Relaxed crystal structures

Ag2InGaTe4 (I-4), relaxed in r2SCAN+rVV10:
{"group": "I-4", "cell": {"a": 6.398, "c": 12.418}, "sites": [["Ag", "2a", 0, 0, 0], ["Ag", "2c", 0, 0.5, 0.25], ["In", "2b", 0, 0, 0.5], ["Ga", "2d", 0, 0.5, 0.75], ["Te", "8g", 0.2373, 0.2573, 0.8697]]}

CuCd2InS4 (I-42m), relaxed in r2SCAN+rVV10:
{"group": "I-42m", "cell": {"a": 5.651, "c": 11.478}, "sites": [["Cu", "2a", 0, 0, 0], ["Cd", "4d", 0, 0.5, 0.25], ["In", "2b", 0, 0, 0.5], ["S", "8i", 0.2367, 0.2367, 0.1152]]}

Ag2InBSe4 (I-4), relaxed in r2SCAN+rVV10:
{"group": "I-4", "cell": {"a": 5.898, "c": 10.63}, "sites": [["Ag", "2a", 0, 0, 0], ["Ag", "2c", 0, 0.5, 0.25], ["In", "2b", 0, 0, 0.5], ["B", "2d", 0, 0.5, 0.75], ["Se", "8g", 0.2075, 0.2928, 0.8574]]}

Ag2InBSe4 (P1), relaxed in r2SCAN+rVV10:
{"group": "P1", "cell": {"a": 5.964, "b": 5.856, "c": 6.615, "alpha": 65.64, "beta": 63.54, "gamma": 90.73}, "sites": [["Ag", "1a", 0, 0, 0], ["Ag", "1a", 0.768, 0.1568, 0.4635], ["In", "1a", 0.4782, 0.4709, -0.0283], ["B", "1a", 0.2288, 0.7, 0.4833], ["Se", "1a", 0.367, 0.4043, 0.6597], ["Se", "1a", 0.9258, 0.7906, 0.7282], ["Se", "1a", 0.1118, 0.6012, 0.2731], ["Se", "1a", 0.532, 0.0291, 0.2536]]}

AgMg2InS4 (Cm), relaxed in r2SCAN+rVV10:
{"group": "Cm", "cell": {"a": 14.727, "b": 4.052, "c": 7.028, "beta": 117.29}, "sites": [["Ag", "2a", 0, 0, 0], ["Mg", "2a", 0.2279, 0, 0.5717], ["Mg", "2a", 0.7367, 0, 0.085], ["In", "2a", 0.4752, 0, 0.5129], ["S", "2a", 0.1896, 0, 0.2], ["S", "2a", 0.4126, 0, 0.7757], ["S", "2a", 0.668, 0, 0.6881], ["S", "2a", 0.9276, 0, 0.2769]]}

AgMg2InS4 (Pmn21), relaxed in r2SCAN+rVV10:
{"group": "Pmn2_1", "cell": {"a": 8.166, "b": 6.94, "c": 6.601}, "sites": [["Ag", "2a", 0, 0.8337, 0], ["Mg", "4b", 0.2503, 0.332, -0.0056], ["In", "2a", 0, 0.1727, 0.4953], ["S", "2a", 0, 0.8337, 0.3857], ["S", "2a", 0, 0.1824, 0.8696], ["S", "4b", 0.245, 0.3384, 0.3649]]}

AgCd2InSe4 (I-42m), relaxed in r2SCAN+rVV10:
{"group": "I-42m", "cell": {"a": 6.115, "c": 11.978}, "sites": [["Ag", "2a", 0, 0, 0], ["Cd", "4d", 0, 0.5, 0.25], ["In", "2b", 0, 0, 0.5], ["Se", "8i", 0.2468, 0.2468, 0.3769]]}
